Relaxed surfaces of CuFeO2 (R-3m)

Miller indices refer to the conventional cell with roughly a = 3.0 Å, c = 17.2 Å. A slab's termination, or an adsorbate's site, needn't be the most stable one. Unless it was free, the lattice is the bulk crystal's, which may come from another functional.

A (0001) slab with Fe4O6 beyond the crystal's formula (Cu8Fe12O22), relaxed in r2SCAN:
42
Lattice="5.222 0 0 0 6.0892 0 0 0 27.5787" pbc="T T F"
O 0.009 0.029 7.19
O 0.031 2.991 7.188
O 2.516 4.601 7.162
Fe 4.309 4.572 7.79
Fe 4.543 1.538 8.2
Fe 1.667 3.196 8.225
Fe 1.655 5.94 8.199
O 3.419 2.96 9.046
O 3.428 0.09 9.068
O 1.033 1.512 9.142
O 0.741 4.559 9.232
Cu 3.456 0.074 10.897
Cu 3.454 2.962 10.888
Cu 0.963 1.505 10.967
Cu 0.764 4.578 11.021
O 3.487 3.035 12.726
O 3.479 6.078 12.736
O 0.844 1.528 12.779
O 0.836 4.583 12.819
Fe 5.203 0.016 13.825
Fe 2.609 1.506 13.754
Fe 5.196 3.052 13.821
Fe 2.617 4.559 13.758
O 4.334 1.533 14.843
O 1.755 3.028 14.76
O 1.746 6.083 14.799
O 4.326 4.576 14.852
Cu 1.627 0.017 16.612
Cu 1.826 3.034 16.558
Cu 4.356 1.448 16.681
Cu 4.358 4.649 16.691
O 1.85 3.053 18.346
O 1.557 0.01 18.436
O 4.385 1.432 18.511
O 4.394 4.652 18.532
Fe 0.936 1.671 19.38
Fe 0.924 4.416 19.354
Fe 3.27 6.074 19.379
Fe 3.503 3.04 19.789
O 2.582 1.494 20.389
O 0.075 3.01 20.417
O 2.56 4.621 20.391

A (0001) slab with Fe6O10 beyond the crystal's formula (Cu18Fe24O46, net moment 1.5 μB), relaxed in r2SCAN:
88
Lattice="8.0217 0 0 1.2228 7.9279 0 0 0 31.223" pbc="T T F"
Cu 3.984 2.372 7.902
O 5.162 1.037 8.852
O 4.479 3.922 8.937
O 6.9 5.878 8.925
O 2.372 2.08 8.95
O 7.501 3.052 8.997
O 4.022 6.951 8.969
O 1.26 7.894 8.958
Fe 0.605 1.674 9.689
Fe 5.172 5.589 9.661
Fe 7.543 7.556 9.664
Fe 3.492 0.543 9.884
Fe 5.853 2.563 9.937
Fe 7.84 4.612 10.05
Fe 2.404 6.794 10.072
Fe 2.999 3.508 10.28
O 6.939 1.273 10.925
O 1.179 3.368 10.944
O 3.396 5.299 10.915
O 8.717 6.164 10.871
O 5.852 7.221 10.912
O 1.749 0.468 10.987
O 4.142 2.2 11.047
O 6.18 4.283 11.003
Cu 6.927 1.267 12.735
Cu 3.438 5.272 12.747
Cu 8.679 6.198 12.713
Cu 5.872 7.223 12.719
Cu 1.703 0.441 12.787
Cu 4.092 2.266 12.839
Cu 1.173 3.34 12.766
Cu 6.256 4.321 12.806
O 1.723 0.355 14.596
O 6.895 1.308 14.565
O 4.039 2.333 14.639
O 1.168 3.296 14.595
O 6.351 4.298 14.621
O 3.489 5.26 14.575
O 8.664 6.268 14.553
O 5.811 7.243 14.55
Fe 5.175 0.965 15.576
Fe 2.316 1.992 15.647
Fe 7.478 2.959 15.621
Fe 1.756 4.942 15.61
Fe 6.957 5.943 15.613
Fe 4.083 6.914 15.555
Fe 1.236 7.926 15.602
Fe 4.631 3.971 15.668
O 3.451 0.624 16.584
O 5.767 2.603 16.627
O 5.225 5.625 16.648
O 2.363 6.587 16.602
O 7.546 7.59 16.628
O 0.596 1.65 16.658
O 2.902 3.642 16.673
O 8.071 4.618 16.67
Cu 3.399 0.691 18.384
Cu 5.788 2.516 18.436
Cu 2.457 6.565 18.417
Cu 0.564 1.69 18.488
Cu 2.842 3.662 18.504
Cu 8.056 4.687 18.51
Cu 5.275 5.613 18.476
Cu 7.541 7.546 18.457
O 3.348 0.758 20.176
O 5.742 2.489 20.236
O 2.533 6.603 20.22
O 0.551 1.685 20.298
O 2.861 3.665 20.311
O 5.318 5.586 20.308
O 7.535 7.518 20.279
O 8.018 4.721 20.352
Fe 5.715 7.377 20.943
Fe 6.31 4.092 21.151
Fe 8.895 6.274 21.173
Fe 1.638 0.394 21.286
Fe 3.999 2.415 21.339
Fe 6.886 1.283 21.534
Fe 1.171 3.33 21.559
Fe 3.541 5.296 21.562
O 1.213 7.833 22.226
O 5.119 0.877 22.273
O 7.454 2.992 22.265
O 4.691 3.935 22.254
O 1.813 5.007 22.299
O 4.234 6.964 22.286
O 2.328 1.921 22.371
Cu 3.507 0.585 23.321

A (0001) slab with Fe8O14 beyond the crystal's formula (Cu16Fe24O46, net moment 4 μB), relaxed in r2SCAN:
86
Lattice="8.0217 0 0 1.2228 7.9279 0 0 0 27.5787" pbc="T T F"
O 7.532 3.024 7.122
O 5.14 1.006 7.201
O 2.335 1.949 7.186
O 4.66 4.102 7.25
O 1.816 5.141 7.233
O 6.774 5.904 7.242
O 1.277 7.798 7.198
Fe 0.598 1.653 7.924
Fe 5.821 2.633 7.938
Fe 2.899 3.662 7.923
Fe 8.084 4.582 8.03
Fe 7.5 7.592 7.967
Fe 3.511 0.857 8.237
Fe 5.313 5.525 8.237
Fe 2.216 6.606 8.217
O 1.743 0.189 9.071
O 6.93 1.303 9.089
O 1.245 3.337 9.12
O 3.549 5.487 9.071
O 5.657 7.198 9.09
O 4.047 2.428 9.185
O 6.397 4.223 9.219
O 8.532 6.272 9.2
Cu 1.734 0.241 10.909
Cu 6.94 1.312 10.896
Cu 1.219 3.322 10.922
Cu 3.521 5.407 10.914
Cu 5.689 7.197 10.924
Cu 4.012 2.414 10.972
Cu 6.346 4.281 11.002
Cu 8.59 6.297 10.991
O 1.716 0.341 12.742
O 6.885 1.316 12.728
O 4.024 2.346 12.78
O 1.171 3.304 12.751
O 6.335 4.329 12.808
O 3.472 5.294 12.752
O 8.649 6.294 12.804
O 5.787 7.254 12.751
Fe 5.158 0.985 13.733
Fe 0.007 0.017 13.787
Fe 2.306 1.997 13.789
Fe 7.471 2.964 13.756
Fe 4.616 3.988 13.823
Fe 1.759 4.955 13.79
Fe 6.928 5.967 13.846
Fe 4.058 6.936 13.792
O 3.438 0.658 14.775
O 0.592 1.658 14.827
O 5.751 2.623 14.771
O 2.894 3.648 14.828
O 8.063 4.606 14.799
O 2.348 6.611 14.837
O 7.522 7.626 14.827
O 5.202 5.636 14.851
Cu 3.497 0.656 16.588
Cu 5.74 2.672 16.577
Cu 8.075 4.539 16.607
Cu 0.543 1.545 16.665
Cu 2.846 3.63 16.656
Cu 5.147 5.641 16.682
Cu 2.331 6.711 16.67
Cu 7.62 7.683 16.655
O 3.554 0.68 18.379
O 5.689 2.73 18.36
O 8.04 4.524 18.393
O 0.516 1.466 18.508
O 2.82 3.615 18.459
O 5.156 5.649 18.49
O 2.321 6.763 18.507
O 7.652 7.682 18.489
Fe 6.773 1.427 19.341
Fe 8.575 6.095 19.342
Fe 1.849 0.347 19.362
Fe 4.002 2.371 19.548
Fe 6.265 4.319 19.641
Fe 5.81 7.288 19.611
Fe 1.166 3.291 19.656
Fe 3.467 5.299 19.654
O 5.313 1.048 20.337
O 2.249 1.811 20.346
O 7.426 2.85 20.329
O 1.73 5.003 20.393
O 6.947 5.946 20.378
O 4.011 7.082 20.38
O 4.555 3.929 20.457

A (0001) slab with Fe8O10 beyond the crystal's formula (Cu16Fe24O42), relaxed in r2SCAN:
82
Lattice="5.222 0 0 0 12.1783 0 0 0 27.5787" pbc="T T F"
O 2.517 4.515 7.039
O 5.138 6.078 7.038
O 2.618 7.621 7.097
O 0.003 2.925 7.194
O 2.606 10.641 7.382
Fe 4.301 4.568 7.762
Fe 1.683 6.085 7.768
Fe 1.828 9.024 8.055
Fe 1.664 3.272 8.199
Fe 4.238 7.357 8.205
Fe 4.559 1.799 8.496
Fe 4.19 10.544 8.471
Fe 1.836 11.932 8.561
O 3.736 0.233 9.043
O 0.771 7.663 9.021
O 1.148 1.474 9.12
O 3.364 3.117 9.142
O 0.729 4.641 9.13
O 3.335 5.956 9.116
O 3.486 8.897 9.204
O 0.711 10.473 9.155
Cu 3.602 0.138 10.908
Cu 0.799 4.65 10.934
Cu 3.385 6.006 10.928
Cu 0.814 7.644 10.876
Cu 1.052 1.486 10.959
Cu 3.401 3.102 10.961
Cu 3.494 8.998 11.008
Cu 0.735 10.539 10.977
O 0.862 7.618 12.725
O 3.472 12.175 12.735
O 0.858 1.534 12.769
O 3.47 3.029 12.775
O 0.858 4.589 12.755
O 3.454 6.086 12.755
O 3.462 9.116 12.809
O 0.857 10.661 12.782
Fe 5.205 0.013 13.776
Fe 2.608 1.509 13.803
Fe 5.21 3.056 13.796
Fe 2.59 4.571 13.776
Fe 5.219 6.115 13.763
Fe 2.594 7.586 13.816
Fe 0.001 9.129 13.802
Fe 2.603 10.644 13.782
O 4.341 1.526 14.844
O 1.733 3.04 14.797
O 4.35 4.585 14.769
O 4.359 7.615 14.824
O 1.733 9.112 14.824
O 4.343 10.672 14.804
O 1.732 12.167 14.81
O 1.729 6.082 14.854
Cu 1.538 0.036 16.62
Cu 1.856 3.161 16.601
Cu 4.318 4.703 16.571
Cu 1.792 9.051 16.644
Cu 4.412 10.598 16.618
Cu 4.211 1.384 16.671
Cu 1.777 6.057 16.703
Cu 4.428 7.695 16.651
O 1.88 3.228 18.424
O 4.326 4.803 18.375
O 1.862 9.06 18.449
O 4.449 10.584 18.436
O 1.443 0.048 18.459
O 4.077 1.29 18.536
O 4.478 7.745 18.463
O 1.82 6.038 18.557
Fe 0.755 1.768 19.017
Fe 3.622 3.157 19.107
Fe 3.253 11.901 19.083
Fe 3.575 6.344 19.374
Fe 0.927 10.429 19.38
Fe 0.763 4.677 19.523
Fe 0.907 7.616 19.811
Fe 3.512 9.133 19.817
O 5.206 3.059 20.196
O 2.588 10.776 20.384
O 5.195 6.08 20.482
O 2.674 7.623 20.541
O 0.074 9.185 20.54

A (0001) slab with Fe4O6 beyond the crystal's formula (Cu12Fe16O30), relaxed in r2SCAN:
58
Lattice="8.0217 0 0 1.2228 7.9279 0 0 0 25.5287" pbc="T T F"
Cu 4.225 2.361 7.971
Cu 6.071 3.886 8.055
O 4.245 4.234 8.599
O 5.232 1.011 8.925
O 2.414 2.032 8.923
O 6.898 5.783 8.887
O 4.007 7.044 8.947
O 1.253 7.894 8.941
O 7.512 3.032 8.955
Fe 0.655 1.654 9.647
Fe 7.55 7.489 9.628
Fe 5.105 5.675 9.692
Fe 3.482 0.589 9.881
Fe 3.016 3.534 10.079
Fe 2.41 6.824 10.071
Fe 5.905 2.419 10.2
Fe 7.857 4.6 10.186
O 3.399 5.29 10.842
O 1.214 3.365 10.875
O 8.709 6.188 10.856
O 5.866 7.212 10.882
O 1.774 0.456 11.031
O 7.047 1.203 11.031
O 4.124 2.291 11.029
O 6.157 4.241 11.004
Cu 1.343 3.315 12.698
Cu 3.423 5.276 12.674
Cu 8.585 6.319 12.688
Cu 5.857 7.145 12.689
Cu 1.674 0.442 12.84
Cu 6.968 1.269 12.841
Cu 6.188 4.272 12.831
Cu 4.108 2.311 12.855
O 1.374 3.346 14.525
O 3.407 5.296 14.5
O 8.506 6.384 14.498
O 5.757 7.132 14.498
O 1.665 0.375 14.647
O 6.844 1.399 14.672
O 4.133 2.297 14.686
O 6.317 4.223 14.654
Fe 7.696 2.987 15.342
Fe 1.626 5.168 15.328
Fe 4.515 4.054 15.45
Fe 5.121 0.764 15.458
Fe 4.049 6.998 15.648
Fe 2.426 1.912 15.837
Fe 8.002 0.098 15.9
Fe 6.876 5.934 15.882
O 3.524 0.543 16.582
O 0.633 1.804 16.642
O 8.041 4.555 16.573
O 5.117 5.556 16.606
O 2.299 6.577 16.604
O 7.501 7.621 16.588
O 3.286 3.353 16.93
Cu 1.46 3.701 17.473
Cu 3.306 5.226 17.558

A (0001) slab with Fe2O4 beyond the crystal's formula (Cu6Fe8O16, net moment 1.6 μB), relaxed in r2SCAN:
30
Lattice="5.222 0 0 0 6.0892 0 0 0 25.5287" pbc="T T F"
Cu 0.876 4.545 7.92
O 0.021 3.053 8.872
O 2.597 4.575 8.923
O 0.019 6.022 8.872
O 2.632 1.525 8.989
Fe 4.4 1.493 9.697
Fe 1.806 0.022 9.949
Fe 1.804 2.988 9.927
Fe 4.329 4.538 9.953
O 0.819 1.501 10.933
O 3.533 0.006 10.954
O 3.539 3.019 10.979
O 0.903 4.56 10.966
Cu 0.748 1.547 12.743
Cu 3.559 0.042 12.761
Cu 3.617 3.02 12.786
Cu 0.806 4.525 12.768
O 0.826 1.548 14.549
O 3.463 0.007 14.563
O 3.546 3.066 14.596
O 0.832 4.561 14.575
Fe 0.036 0.029 15.576
Fe 2.561 1.579 15.602
Fe 2.559 4.545 15.58
Fe 5.187 3.074 15.832
O 1.733 3.042 16.54
O 1.769 6.082 16.606
O 4.344 1.514 16.656
O 4.346 4.634 16.657
Cu 3.489 0.021 17.608

A (0001) slab with Fe6O12 beyond the crystal's formula (Cu10Fe16O32, net moment 2.7 μB), relaxed in r2SCAN:
58
Lattice="5.222 0 0 0 12.1783 0 0 0 25.5287" pbc="T T F"
Cu 0.794 4.659 7.982
O 0.036 9.005 8.945
O 2.65 10.633 8.86
O 0.042 12.164 8.87
O 2.652 1.63 8.966
O 5.218 3.175 8.959
O 5.12 6.041 8.969
O 2.5 4.704 9.069
O 2.535 7.462 9.096
Fe 4.404 1.485 9.733
Fe 4.417 10.643 9.662
Fe 1.816 12.155 9.651
Fe 4.377 7.605 9.814
Fe 1.785 9.156 9.751
Fe 1.795 2.992 9.971
Fe 4.304 4.589 10.08
Fe 1.786 6.132 10.121
O 0.907 10.614 10.839
O 3.514 12.177 10.843
O 0.827 1.553 10.896
O 3.512 9.095 10.882
O 3.517 3.087 11.042
O 0.875 7.503 11.033
O 0.933 4.682 11.075
O 3.549 6.11 11.107
Cu 0.83 10.601 12.623
Cu 3.482 12.096 12.638
Cu 0.771 1.51 12.691
Cu 3.518 9.199 12.684
Cu 3.594 3.057 12.838
Cu 0.847 7.546 12.844
Cu 0.883 4.649 12.891
Cu 3.535 6.144 12.906
O 0.816 10.636 14.421
O 0.848 1.48 14.487
O 3.49 9.242 14.495
O 3.432 12.063 14.453
O 3.538 3.014 14.633
O 0.853 7.65 14.646
O 0.852 4.568 14.686
O 3.459 6.131 14.69
Fe 2.579 10.613 15.408
Fe 0.061 12.156 15.448
Fe 2.57 1.575 15.557
Fe 5.21 9.14 15.715
Fe 5.184 3.082 15.796
Fe 2.581 7.59 15.778
Fe 2.549 4.59 15.878
Fe 5.17 6.102 15.867
O 1.83 9.283 16.432
O 1.866 12.041 16.459
O 4.369 1.392 16.569
O 1.713 2.937 16.563
O 4.329 7.74 16.584
O 4.467 10.705 16.56
O 4.323 4.581 16.658
O 1.715 6.112 16.668
Cu 3.572 12.086 17.547

A (0001) slab with Cu4O2 beyond the crystal's formula (Cu20Fe16O34, net moment 0.1 μB), relaxed in r2SCAN:
70
Lattice="6.0892 0 0 0 10.444 0 0 0 29.173" pbc="T T F"
Cu 1.44 7.877 7.719
Cu 5.171 7.875 7.738
O 3.31 7.838 7.934
Cu 3.169 9.311 9.104
Cu 0.262 9.353 9.122
Cu 3.311 6.609 9.387
Cu 0.285 6.784 9.49
O 3.015 10.394 10.59
O 6.056 10.403 10.635
O 1.531 2.666 10.722
O 4.569 2.667 10.712
O 6.079 5.349 10.79
O 3.037 5.352 10.765
O 1.493 7.773 10.835
O 4.541 7.765 10.796
Fe 4.524 0.925 11.547
Fe 1.479 0.928 11.574
Fe 3.024 3.466 11.564
Fe 6.066 3.473 11.552
Fe 3.004 8.692 11.774
Fe 6.041 8.699 11.795
Fe 4.552 6.03 11.933
Fe 1.504 6.026 11.952
O 3.04 1.662 12.684
O 6.067 1.682 12.691
O 1.484 9.589 12.698
O 4.516 9.585 12.693
O 1.548 4.306 12.833
O 4.564 4.311 12.828
O 3.027 6.984 12.879
O 6.06 6.989 12.887
Cu 3.028 1.725 14.512
Cu 0.001 1.752 14.516
Cu 1.506 9.603 14.496
Cu 4.551 9.589 14.491
Cu 4.565 4.327 14.657
Cu 1.538 4.354 14.661
Cu 0.016 6.934 14.682
Cu 3.061 6.919 14.677
O 0.003 1.768 16.345
O 3.019 1.773 16.34
O 1.54 9.539 16.294
O 4.596 9.534 16.286
O 1.526 4.416 16.489
O 4.589 4.396 16.482
O 0.051 6.938 16.48
O 3.083 6.933 16.475
Fe 0.015 0.049 17.24
Fe 3.063 0.052 17.221
Fe 1.562 7.83 17.399
Fe 4.615 7.824 17.378
Fe 1.543 2.613 17.609
Fe 4.59 2.606 17.621
Fe 0.043 5.154 17.626
Fe 3.088 5.151 17.599
O 3.074 8.75 18.338
O 1.53 0.727 18.408
O 4.577 0.73 18.383
O 0.026 8.757 18.377
O 3.036 3.413 18.451
O 6.087 3.412 18.461
O 4.6 6.12 18.538
O 1.552 6.129 18.583
Cu 4.282 9.739 19.683
Cu 1.255 9.913 19.786
Cu 1.398 7.212 20.069
Cu 4.305 7.17 20.052
O 1.257 8.685 21.239
Cu 5.485 8.648 21.435
Cu 3.127 8.646 21.454

A (0001) slab with Cu4O2 beyond the crystal's formula (Cu20Fe16O34, net moment 0.4 μB), relaxed in r2SCAN:
70
Lattice="6.0892 0 0 0 10.444 0 0 0 29.173" pbc="T T F"
Cu 1.381 7.884 7.715
Cu 5.111 7.875 7.744
O 3.25 7.823 7.921
Cu 3.145 9.293 9.106
Cu 0.205 9.361 9.119
Cu 3.237 6.564 9.341
Cu 0.242 6.809 9.501
O 3.017 10.389 10.59
O 6.061 10.409 10.643
O 1.53 2.661 10.725
O 4.572 2.661 10.718
O 3.03 5.339 10.755
O 6.074 5.347 10.787
O 1.495 7.769 10.831
O 4.554 7.776 10.818
Fe 1.483 0.924 11.576
Fe 4.526 0.92 11.554
Fe 3.025 3.466 11.561
Fe 6.067 3.471 11.556
Fe 3.015 8.686 11.766
Fe 6.049 8.7 11.807
Fe 1.502 6.025 11.942
Fe 4.548 6.035 11.907
O 3.038 1.665 12.687
O 6.074 1.683 12.699
O 1.5 9.588 12.703
O 4.519 9.598 12.7
O 1.543 4.305 12.831
O 4.562 4.316 12.822
O 3.026 6.977 12.875
O 6.064 6.983 12.887
Cu 0.002 1.75 14.524
Cu 3.033 1.729 14.514
Cu 1.523 9.6 14.501
Cu 4.543 9.604 14.495
Cu 4.565 4.329 14.65
Cu 1.534 4.35 14.659
Cu 0.024 6.919 14.678
Cu 3.044 6.923 14.672
O 3.024 1.774 16.342
O 1.541 9.546 16.298
O 4.592 9.54 16.286
O 0.005 1.763 16.351
O 1.529 4.414 16.486
O 4.582 4.396 16.474
O 0.047 6.924 16.473
O 3.067 6.934 16.47
Fe 3.064 0.054 17.231
Fe 0.019 0.044 17.266
Fe 1.551 7.836 17.408
Fe 4.607 7.823 17.366
Fe 1.542 2.613 17.612
Fe 4.589 2.608 17.617
Fe 0.041 5.159 17.619
Fe 3.084 5.155 17.597
O 3.071 8.754 18.342
O 1.537 0.74 18.418
O 4.582 0.732 18.386
O 3.037 3.417 18.448
O 0.013 8.746 18.355
O 6.084 3.418 18.455
O 4.595 6.114 18.53
O 1.55 6.134 18.583
Cu 4.325 9.714 19.672
Cu 1.33 9.959 19.832
Cu 1.422 7.23 20.067
Cu 4.362 7.162 20.054
O 1.317 8.699 21.252
Cu 5.545 8.647 21.429
Cu 3.186 8.638 21.458

A (0001) slab with Fe4O8 beyond the crystal's formula (Cu8Fe12O24), relaxed in r2SCAN:
44
Lattice="5.222 0 0 0 6.0892 0 0 0 27.5787" pbc="T T F"
O 0.044 0.039 7.209
O 2.655 1.483 7.209
O 0.044 3.083 7.209
O 2.655 4.528 7.209
Fe 4.404 1.549 8.003
Fe 1.793 3.018 8.003
Fe 4.404 4.593 8.003
Fe 1.793 6.063 8.003
O 0.887 1.575 9.149
O 3.498 2.992 9.149
O 0.887 4.619 9.149
O 3.498 6.037 9.149
Cu 0.863 1.557 10.937
Cu 3.474 3.01 10.937
Cu 0.863 4.602 10.937
Cu 3.474 6.054 10.937
O 0.853 1.534 12.764
O 3.464 3.033 12.764
O 0.853 4.579 12.764
O 3.464 6.077 12.764
Fe 5.212 0.013 13.789
Fe 2.601 1.509 13.789
Fe 5.212 3.058 13.789
Fe 2.601 4.554 13.789
O 4.349 1.534 14.815
O 1.738 3.033 14.815
O 4.349 4.579 14.815
O 1.738 6.077 14.815
Cu 4.339 1.557 16.642
Cu 1.728 3.01 16.642
Cu 4.339 4.602 16.642
Cu 1.728 6.054 16.642
O 4.314 1.575 18.429
O 1.703 2.992 18.429
O 4.314 4.619 18.429
O 1.703 6.037 18.429
Fe 0.798 1.549 19.575
Fe 3.409 3.018 19.575
Fe 0.798 4.593 19.575
Fe 3.409 6.063 19.575
O 5.158 0.039 20.369
O 2.547 1.483 20.369
O 5.158 3.083 20.369
O 2.547 4.528 20.369

A (0001) slab with Fe6O8 beyond the crystal's formula (Cu18Fe24O44, net moment 0.7 μB), relaxed in r2SCAN:
86
Lattice="5.222 0 0 0 12.1783 0 0 0 31.223" pbc="T T F"
Cu 3.377 6.11 7.852
O 2.538 4.592 8.808
O 5.126 6.085 8.832
O 2.526 7.658 8.824
O 5.111 2.997 8.91
O 2.519 1.433 9.081
O 5.136 9.218 9.108
Fe 1.654 3.081 9.618
Fe 4.277 7.611 9.773
Fe 4.305 4.567 9.892
Fe 1.636 6.041 9.871
Fe 1.612 8.927 9.918
Fe 4.219 1.746 9.962
Fe 1.886 0.239 10.431
Fe 4.488 10.453 10.463
O 0.79 4.547 10.905
O 3.388 6.1 10.9
O 1.157 10.735 10.856
O 3.742 12.135 10.909
O 0.701 1.599 11.011
O 3.323 3.132 10.975
O 0.77 7.524 10.976
O 3.292 9.049 10.991
Cu 0.846 4.53 12.729
Cu 3.424 6.105 12.723
Cu 1.066 10.694 12.728
Cu 0.783 1.6 12.813
Cu 3.403 3.099 12.783
Cu 0.844 7.554 12.783
Cu 3.355 9.064 12.802
Cu 3.655 12.157 12.764
O 0.885 1.547 14.622
O 3.49 3.023 14.601
O 0.869 4.562 14.561
O 3.48 6.085 14.555
O 0.864 7.628 14.599
O 3.47 9.118 14.613
O 0.898 10.663 14.553
O 3.503 12.175 14.58
Fe 0.016 0.018 15.598
Fe 2.637 1.519 15.642
Fe 2.614 4.551 15.568
Fe 5.216 6.092 15.581
Fe 2.615 7.593 15.625
Fe 0.013 9.147 15.59
Fe 2.618 10.643 15.633
Fe 0.017 3.06 15.655
O 4.363 4.589 16.622
O 1.746 6.064 16.601
O 4.35 7.614 16.643
O 4.383 10.672 16.61
O 1.767 12.162 16.624
O 4.374 1.526 16.668
O 1.763 3.05 16.662
O 1.733 9.127 16.67
Cu 1.787 0.057 18.441
Cu 4.45 4.512 18.44
Cu 1.848 6.012 18.41
Cu 4.498 10.725 18.421
Cu 4.429 1.506 18.5
Cu 1.785 3.081 18.494
Cu 4.198 7.633 18.46
Cu 1.566 9.095 18.495
O 1.861 0.087 20.247
O 4.531 4.48 20.248
O 1.93 6.013 20.212
O 4.561 10.741 20.232
O 4.465 1.512 20.323
O 1.841 3.064 20.318
O 4.111 7.655 20.314
O 1.474 9.054 20.367
Fe 0.746 7.372 20.792
Fe 3.366 9.337 20.76
Fe 3.548 3.044 21.331
Fe 3.634 5.865 21.261
Fe 1.019 10.863 21.305
Fe 3.576 0.001 21.45
Fe 0.996 1.571 21.352
Fe 0.978 4.53 21.605
O 0.112 6.178 22.142
O 2.718 10.572 22.115
O 2.743 4.614 22.313
O 2.727 1.526 22.391
O 0.093 3.02 22.415
O 0.105 12.132 22.399
Cu 4.476 1.502 23.371

A (0001) slab with Fe6O8 beyond the crystal's formula (Cu18Fe24O44, net moment 2 μB), relaxed in r2SCAN:
86
Lattice="5.222 0 0 0 12.1783 0 0 0 31.223" pbc="T T F"
Cu 1.544 2.566 8.262
O 2.697 1.16 8.635
O 4.998 3.04 8.639
O 5.026 6.087 8.87
O 2.382 4.426 9.003
O 0.052 12.015 9.047
O 2.477 7.688 9.102
Fe 4.343 1.532 9.557
Fe 4.245 4.506 9.561
Fe 1.564 6.064 9.653
Fe 1.731 0.191 9.955
Fe 4.134 7.35 10.023
Fe 4.571 10.875 10.327
Fe 1.797 8.893 10.401
Fe 1.77 3.295 10.591
O 3.737 9.269 10.815
O 0.865 1.616 10.933
O 3.573 2.905 10.917
O 3.416 0.061 10.966
O 0.588 4.685 10.991
O 3.218 5.949 10.974
O 0.593 7.529 10.972
O 1.173 10.634 10.974
Cu 3.614 2.95 12.739
Cu 3.637 9.217 12.69
Cu 3.462 0.031 12.784
Cu 0.826 1.54 12.765
Cu 0.661 4.689 12.798
Cu 3.381 6.012 12.767
Cu 0.712 7.542 12.782
Cu 1.063 10.651 12.803
O 3.496 9.139 14.533
O 0.871 1.526 14.584
O 3.509 3.033 14.565
O 0.855 4.587 14.61
O 3.479 6.072 14.585
O 0.862 7.616 14.59
O 0.878 10.676 14.612
O 3.507 12.157 14.602
Fe 2.623 1.511 15.57
Fe 0.011 3.058 15.641
Fe 2.621 4.554 15.582
Fe 2.617 7.602 15.557
Fe 5.22 9.151 15.593
Fe 2.633 10.638 15.63
Fe 0.014 0.009 15.666
Fe 0.008 6.1 15.653
O 4.374 1.539 16.638
O 1.776 3.025 16.613
O 1.76 6.085 16.639
O 4.347 7.632 16.621
O 1.753 9.113 16.611
O 1.77 12.174 16.633
O 4.344 4.578 16.658
O 4.357 10.651 16.691
Cu 1.919 0.069 18.441
Cu 1.97 2.923 18.425
Cu 4.391 7.581 18.439
Cu 1.569 9.139 18.42
Cu 4.472 1.599 18.456
Cu 4.239 4.661 18.484
Cu 1.805 6.071 18.458
Cu 4.217 10.573 18.533
O 4.635 1.662 20.249
O 2.043 2.927 20.232
O 1.459 9.156 20.249
O 2.039 0.083 20.251
O 4.28 4.707 20.306
O 1.766 5.996 20.29
O 4.438 7.55 20.257
O 4.116 10.521 20.408
Fe 0.862 4.316 20.633
Fe 0.835 10.897 20.822
Fe 3.283 8.915 20.896
Fe 3.72 0.262 21.2
Fe 0.9 7.421 21.268
Fe 1.068 1.547 21.57
Fe 3.608 3.105 21.662
Fe 3.51 6.079 21.666
O 0.154 12.101 22.121
O 0.249 3.185 22.22
O 2.58 7.775 22.176
O 2.828 1.525 22.353
O 2.855 4.572 22.584
O 5.156 6.451 22.588
Cu 1.087 5.045 22.961
